Relaxed structures from a DFT study of Mo(N(CH3)2)2 adsorbed on Mo(111)

They can include metastable forms and reference structures, such as a clean host or a free molecule. Learned potentials proposed many of the starting structures, and made any amorphous part.

A slab (C4H12Mo85N2), relaxed in rev-vdW-DF2 with the first 42 atoms held:
103
Lattice="11.7814 0 0 -5.8907 10.203 0 0 0 27.5" pbc="T T F"
Mo 9.257 0.486 6
Mo 1.683 1.943 6
Mo 5.891 3.401 6
Mo -1.683 4.859 6
Mo 2.525 6.316 6
Mo 6.732 7.774 6
Mo -0.841 9.231 6
Mo 6.732 0.972 6.909
Mo -0.841 2.429 6.909
Mo 3.366 3.887 6.909
Mo 7.574 5.344 6.909
Mo 0 6.802 6.909
Mo 4.208 8.26 6.909
Mo -3.366 9.717 6.909
Mo 0 0 7.818
Mo 4.208 1.458 7.818
Mo 8.415 2.915 7.818
Mo 0.842 4.373 7.818
Mo 5.049 5.83 7.818
Mo -2.525 7.288 7.818
Mo 1.683 8.745 7.818
Mo 9.257 0.486 8.727
Mo 1.683 1.943 8.727
Mo 5.891 3.401 8.727
Mo -1.683 4.859 8.727
Mo 2.525 6.316 8.727
Mo 6.732 7.774 8.727
Mo -0.841 9.231 8.727
Mo 6.732 0.972 9.636
Mo -0.841 2.429 9.636
Mo 3.366 3.887 9.636
Mo 7.574 5.344 9.636
Mo 0 6.802 9.636
Mo 4.208 8.26 9.636
Mo -3.366 9.717 9.636
Mo 0 0 10.545
Mo 4.208 1.458 10.545
Mo 8.415 2.915 10.545
Mo 0.842 4.373 10.545
Mo 5.049 5.83 10.545
Mo -2.525 7.288 10.545
Mo 1.683 8.745 10.545
Mo 9.268 0.485 11.437
Mo 1.679 1.937 11.468
Mo 5.887 3.401 11.462
Mo -1.674 4.867 11.464
Mo 2.529 6.31 11.46
Mo 6.729 7.777 11.474
Mo -0.85 9.234 11.464
Mo 6.723 0.966 12.385
Mo -0.846 2.429 12.392
Mo 3.366 3.882 12.398
Mo 7.576 5.344 12.398
Mo -0.003 6.798 12.393
Mo 4.205 8.253 12.392
Mo -3.367 9.712 12.411
Mo 8.412 2.913 13.244
Mo 1.675 8.743 13.244
Mo 11.756 0.002 13.317
Mo 4.217 1.458 13.296
Mo 0.84 4.367 13.291
Mo 5.044 5.828 13.291
Mo -2.528 7.285 13.299
Mo 9.213 0.485 14.181
Mo 1.694 1.925 14.276
Mo 5.931 3.404 14.271
Mo -1.708 4.848 14.274
Mo 2.497 6.334 14.266
Mo 6.742 7.774 14.288
Mo -0.827 9.214 14.274
Mo -0.841 2.447 15.045
Mo 3.369 3.887 15.013
Mo 7.577 5.335 15.033
Mo 0.002 6.799 15.028
Mo 4.187 8.233 15.047
Mo -3.349 9.709 15.034
Mo 6.727 0.966 15.058
Mo 4.209 1.467 15.746
Mo 0.856 4.367 15.745
Mo 5.045 5.816 15.743
Mo -2.52 7.281 15.746
Mo 11.669 0.02 15.803
Mo 8.446 2.905 15.9
Mo 1.711 8.729 15.908
Mo 9.174 0.501 16.732
N 8.813 2.288 17.941
N 2.268 9.197 17.945
H -0.879 2.591 18.149
H 6.703 2.197 18.195
H 4.095 8.14 18.167
H 0.345 10.073 18.191
C 7.599 2.516 18.746
C 9.973 2.775 18.707
C 3.164 8.323 18.723
C 1.056 9.447 18.748
H -1.891 3.861 18.901
H 2.684 7.348 18.93
H 7.493 3.59 18.988
H 0.556 8.493 18.999
H 7.65 1.956 19.699
H 10.032 2.256 19.684
H 3.412 8.795 19.694
H 1.313 9.955 19.697

A slab (C4H12Mo85N2), relaxed in rev-vdW-DF2 with the first 42 atoms held:
103
Lattice="11.7814 0 0 -5.8907 10.203 0 0 0 27.5" pbc="T T F"
Mo 9.257 0.486 6
Mo 1.683 1.943 6
Mo 5.891 3.401 6
Mo -1.683 4.859 6
Mo 2.525 6.316 6
Mo 6.732 7.774 6
Mo -0.841 9.231 6
Mo 6.732 0.972 6.909
Mo -0.841 2.429 6.909
Mo 3.366 3.887 6.909
Mo 7.574 5.344 6.909
Mo 0 6.802 6.909
Mo 4.208 8.26 6.909
Mo -3.366 9.717 6.909
Mo 0 0 7.818
Mo 4.208 1.458 7.818
Mo 8.415 2.915 7.818
Mo 0.842 4.373 7.818
Mo 5.049 5.83 7.818
Mo -2.525 7.288 7.818
Mo 1.683 8.745 7.818
Mo 9.257 0.486 8.727
Mo 1.683 1.943 8.727
Mo 5.891 3.401 8.727
Mo -1.683 4.859 8.727
Mo 2.525 6.316 8.727
Mo 6.732 7.774 8.727
Mo -0.841 9.231 8.727
Mo 6.732 0.972 9.636
Mo -0.841 2.429 9.636
Mo 3.366 3.887 9.636
Mo 7.574 5.344 9.636
Mo 0 6.802 9.636
Mo 4.208 8.26 9.636
Mo -3.366 9.717 9.636
Mo 0 0 10.545
Mo 4.208 1.458 10.545
Mo 8.415 2.915 10.545
Mo 0.842 4.373 10.545
Mo 5.049 5.83 10.545
Mo -2.525 7.288 10.545
Mo 1.683 8.745 10.545
Mo 9.268 0.485 11.437
Mo 1.679 1.937 11.468
Mo 5.887 3.401 11.462
Mo -1.674 4.867 11.464
Mo 2.529 6.31 11.46
Mo 6.729 7.777 11.474
Mo -0.85 9.233 11.464
Mo 6.723 0.966 12.385
Mo -0.846 2.429 12.392
Mo 3.366 3.882 12.398
Mo 7.576 5.343 12.398
Mo -0.003 6.798 12.393
Mo 4.205 8.253 12.392
Mo -3.368 9.712 12.411
Mo 8.411 2.913 13.244
Mo 1.675 8.743 13.244
Mo 11.756 0.002 13.318
Mo 4.217 1.458 13.296
Mo 0.84 4.367 13.291
Mo 5.044 5.828 13.291
Mo -2.529 7.285 13.299
Mo 9.212 0.485 14.181
Mo 1.694 1.925 14.276
Mo 5.93 3.404 14.271
Mo -1.708 4.848 14.275
Mo 2.498 6.333 14.266
Mo 6.742 7.773 14.288
Mo -0.828 9.214 14.273
Mo -0.841 2.447 15.046
Mo 3.369 3.887 15.013
Mo 7.577 5.335 15.033
Mo 0.002 6.799 15.028
Mo 4.188 8.233 15.047
Mo -3.349 9.709 15.034
Mo 6.727 0.966 15.058
Mo 4.208 1.467 15.746
Mo 0.856 4.367 15.745
Mo 5.045 5.815 15.743
Mo -2.52 7.281 15.746
Mo 11.67 0.021 15.803
Mo 8.445 2.903 15.9
Mo 1.712 8.729 15.908
Mo 9.174 0.501 16.732
N 8.805 2.284 17.942
N 2.272 9.193 17.945
H -0.89 2.609 18.145
H 6.697 2.167 18.201
H 4.102 8.139 18.16
H 0.346 10.06 18.196
C 7.589 2.504 18.747
C 9.963 2.778 18.708
C 3.174 8.322 18.72
C 1.061 9.435 18.75
H -1.913 3.862 18.909
H 2.696 7.346 18.931
H 7.468 3.578 18.981
H 0.564 8.479 18.999
H 7.649 1.952 19.705
H 10.031 2.255 19.682
H 3.425 8.796 19.689
H 1.318 9.941 19.699

A slab (C4H12Mo85N2), relaxed in rev-vdW-DF2 with the first 42 atoms held:
103
Lattice="11.7814 0 0 -5.8907 10.203 0 0 0 27.5" pbc="T T F"
Mo 9.257 0.486 6
Mo 1.683 1.943 6
Mo 5.891 3.401 6
Mo -1.683 4.859 6
Mo 2.525 6.316 6
Mo 6.732 7.774 6
Mo -0.841 9.231 6
Mo 6.732 0.972 6.909
Mo -0.841 2.429 6.909
Mo 3.366 3.887 6.909
Mo 7.574 5.344 6.909
Mo 0 6.802 6.909
Mo 4.208 8.26 6.909
Mo -3.366 9.717 6.909
Mo 0 0 7.818
Mo 4.208 1.458 7.818
Mo 8.415 2.915 7.818
Mo 0.842 4.373 7.818
Mo 5.049 5.83 7.818
Mo -2.525 7.288 7.818
Mo 1.683 8.745 7.818
Mo 9.257 0.486 8.727
Mo 1.683 1.943 8.727
Mo 5.891 3.401 8.727
Mo -1.683 4.859 8.727
Mo 2.525 6.316 8.727
Mo 6.732 7.774 8.727
Mo -0.841 9.231 8.727
Mo 6.732 0.972 9.636
Mo -0.841 2.429 9.636
Mo 3.366 3.887 9.636
Mo 7.574 5.344 9.636
Mo 0 6.802 9.636
Mo 4.208 8.26 9.636
Mo -3.366 9.717 9.636
Mo 0 0 10.545
Mo 4.208 1.458 10.545
Mo 8.415 2.915 10.545
Mo 0.842 4.373 10.545
Mo 5.049 5.83 10.545
Mo -2.525 7.288 10.545
Mo 1.683 8.745 10.545
Mo 9.246 0.488 11.463
Mo 1.69 1.954 11.45
Mo 5.89 3.398 11.467
Mo -1.678 4.862 11.471
Mo 2.525 6.317 11.468
Mo 6.738 7.768 11.461
Mo -0.842 9.233 11.472
Mo 6.729 0.967 12.406
Mo -0.854 2.42 12.389
Mo 3.37 3.885 12.394
Mo 7.574 5.339 12.398
Mo -0.003 6.798 12.407
Mo 4.202 8.257 12.393
Mo -3.368 9.703 12.388
Mo 5.881 10.196 13.235
Mo 4.191 1.456 13.299
Mo 8.421 2.919 13.296
Mo 0.84 4.357 13.302
Mo 5.045 5.832 13.287
Mo -2.538 7.295 13.294
Mo 1.683 8.744 13.295
Mo 1.646 1.908 14.168
Mo 9.253 0.474 14.281
Mo 5.897 3.384 14.277
Mo -1.681 4.871 14.295
Mo 2.502 6.321 14.284
Mo 6.704 7.785 14.277
Mo -0.844 9.223 14.293
Mo 6.746 0.971 15.033
Mo 3.377 3.904 15.024
Mo 7.561 5.347 15.019
Mo -0.011 6.819 15.034
Mo 4.209 8.268 15.029
Mo -0.844 2.403 15.055
Mo -3.4 9.715 15.059
Mo 8.417 2.938 15.748
Mo 5.046 5.833 15.746
Mo -2.538 7.282 15.748
Mo 1.68 8.748 15.746
Mo 4.15 1.464 15.8
Mo 0.855 4.308 15.797
Mo 5.876 10.171 15.875
Mo 1.703 1.956 16.805
N 0.434 0.557 17.902
H 4.729 2.355 17.88
H 10.529 1.834 18.107
H -3.848 9.407 18.197
N 2.68 2.589 18.445
H 4.309 3.955 18.527
C 11.011 0.998 18.635
C 4.083 2.87 18.628
H 10.279 0.174 18.725
C -4.746 9.761 18.723
H 6.387 8.891 18.939
H 0.832 2.969 19.41
H 4.433 2.534 19.625
C 1.91 3.101 19.571
H 1.455 0.01 19.683
H -0.504 1.323 19.658
H 2.092 4.185 19.709
H 2.19 2.593 20.516
